Relaxed structures: Pbcn CaNb2O6(100) on I41/amd TiO2(112)

1 cell of CaNb2O6(100) on 1 of TiO2(112), with [001] along [1-10]; the film is strained by +2.8% and −4.8% in the plane and +0.7% along its normal. The learned potential PET-MAD placed the film on the substrate, for up to three pairs of terminations. DFT then relaxed up to 6 Å on each side of the interface, with the rest of the substrate held and the rest of the film rigid, and the same atoms of each slab alone.

The interface (6 Ca, 12 Nb, 68 O and 16 Ti atoms), relaxed in r2SCAN+rVV10:
102
Lattice="5.3533 0 0 0 5.4594 0 0 0 56" pbc="T T F"
O 5.276 2.22 6.886
O 4.09 4.95 6.888
Ti 4.228 1.005 7.873
Ti 5.136 3.733 7.873
O 0.067 0.151 8.867
O 3.947 2.88 8.868
O 2.679 0.786 9.128
O 1.334 3.515 9.13
Ti 2.595 2.453 10.155
Ti 1.419 5.182 10.152
O 1.326 1.464 11.121
O 2.688 4.193 11.122
O 3.99 2.121 11.505
O 0.023 4.851 11.504
Ti 0 1.102 12.467
Ti 4.015 3.832 12.467
O 4.015 0.102 13.44
O 0 2.831 13.44
O 1.338 0.79 13.827
O 2.677 3.52 13.827
Ti 1.338 2.519 14.8
Ti 2.677 5.249 14.8
O 2.677 1.519 15.773
O 1.338 4.249 15.773
O 0 2.208 16.16
O 4.015 4.937 16.16
Ti 4.015 1.207 17.133
Ti 0 3.937 17.133
O 0 0.207 18.105
O 4.015 2.937 18.105
O 2.677 0.895 18.493
O 1.338 3.625 18.493
Ti 2.677 2.625 19.465
Ti 1.338 5.354 19.465
O 1.285 1.62 20.411
O 2.694 4.34 20.463
O 3.989 2.26 20.847
O 0.001 4.984 20.833
Ti 5.3 1.277 21.769
Ti 4.068 4.003 21.795
O 4.077 0.185 22.882
O 5.323 2.911 22.875
O 1.382 0.872 22.96
O 2.708 3.564 23.102
Ti 2.492 0.023 24.015
Ti 1.487 2.762 24.11
O 2.411 1.467 25.132
O 1.398 4.315 25.062
Ca 1.465 0.116 27.223
O 0.513 1.861 28.109
O 3.218 0.915 28.283
O 2.502 3.797 28.328
O 5.289 4.532 28.404
Nb 1.019 3.052 29.318
Nb 3.727 5.074 29.373
O 4.631 3.288 30.495
O 1.972 4.838 30.552
O 4.636 0.579 30.809
O 1.948 2.116 30.759
Nb 1.025 0.341 31.92
Nb 3.697 2.375 31.932
O 2.546 1 32.943
O 5.221 1.734 32.94
O 3.152 3.628 33.083
O 0.476 4.565 33.079
Ca 1.336 2.842 34.419
Ca 4.017 5.35 34.419
O 4.879 3.625 35.755
O 2.2 4.563 35.762
O 0.132 0.997 35.895
O 2.807 1.734 35.899
Nb 1.632 0.336 36.91
Nb 4.308 2.4 36.913
O 3.371 0.623 38.074
O 0.689 2.116 38.072
O 3.367 3.352 38.305
O 0.693 4.844 38.309
Nb 1.631 3.065 39.469
Nb 4.309 5.131 39.469
O 0.132 3.728 40.483
O 2.808 4.465 40.482
O 4.88 0.897 40.625
O 2.202 1.838 40.623
Ca 1.342 0.112 41.962
Ca 4.015 2.621 41.961
O 3.154 0.903 43.305
O 0.476 1.83 43.302
O 2.541 3.733 43.435
O 5.221 4.46 43.437
Nb 1.029 3.081 44.444
Nb 3.71 5.122 44.453
O 4.63 3.341 45.614
O 1.961 4.868 45.588
O 4.639 0.609 45.845
O 1.945 2.159 45.887
Nb 1.052 0.375 46.998
Nb 3.701 2.411 47.034
O 2.583 0.956 47.989
O 5.154 1.664 48.058
O 0.553 4.567 48.144
O 3.21 3.62 48.233
Ca 4.117 5.36 49.09

The strained slab of Pbcn CaNb2O6(100) alone (6 Ca, 12 Nb and 36 O atoms), relaxed in r2SCAN+rVV10:
54
Lattice="5.3533 0 0 0 5.4594 0 0 0 35.84" pbc="T T F"
Ca 1.417 0.106 7.042
O 0.495 1.845 7.875
O 3.204 0.897 7.976
O 2.452 3.796 8.05
O 5.234 4.503 8.118
Nb 0.988 3.049 9.08
Nb 3.697 5.078 9.114
O 4.599 3.302 10.229
O 1.937 4.849 10.264
O 4.615 0.585 10.524
O 1.931 2.121 10.494
Nb 1.001 0.34 11.657
Nb 3.674 2.374 11.667
O 2.522 0.997 12.673
O 5.197 1.731 12.67
O 3.128 3.625 12.813
O 0.452 4.562 12.809
Ca 1.312 2.839 14.149
Ca 3.993 5.347 14.148
O 4.855 3.622 15.485
O 2.177 4.56 15.492
O 0.108 0.994 15.625
O 2.783 1.731 15.629
Nb 1.608 0.333 16.64
Nb 4.284 2.397 16.643
O 3.348 0.62 17.804
O 0.665 2.113 17.802
O 3.344 3.349 18.035
O 0.669 4.841 18.039
Nb 1.607 3.062 19.199
Nb 4.286 5.128 19.199
O 0.108 3.725 20.213
O 2.784 4.462 20.212
O 4.856 0.894 20.355
O 2.178 1.835 20.353
Ca 1.319 0.109 21.692
Ca 3.991 2.618 21.691
O 3.131 0.9 23.035
O 0.453 1.827 23.032
O 2.518 3.73 23.165
O 5.197 4.457 23.167
Nb 1.006 3.078 24.174
Nb 3.686 5.119 24.183
O 4.606 3.338 25.344
O 1.937 4.865 25.318
O 4.615 0.606 25.575
O 1.922 2.156 25.617
Nb 1.028 0.372 26.728
Nb 3.677 2.408 26.765
O 2.559 0.953 27.719
O 5.13 1.661 27.788
O 0.53 4.564 27.874
O 3.186 3.617 27.963
Ca 4.093 5.357 28.82
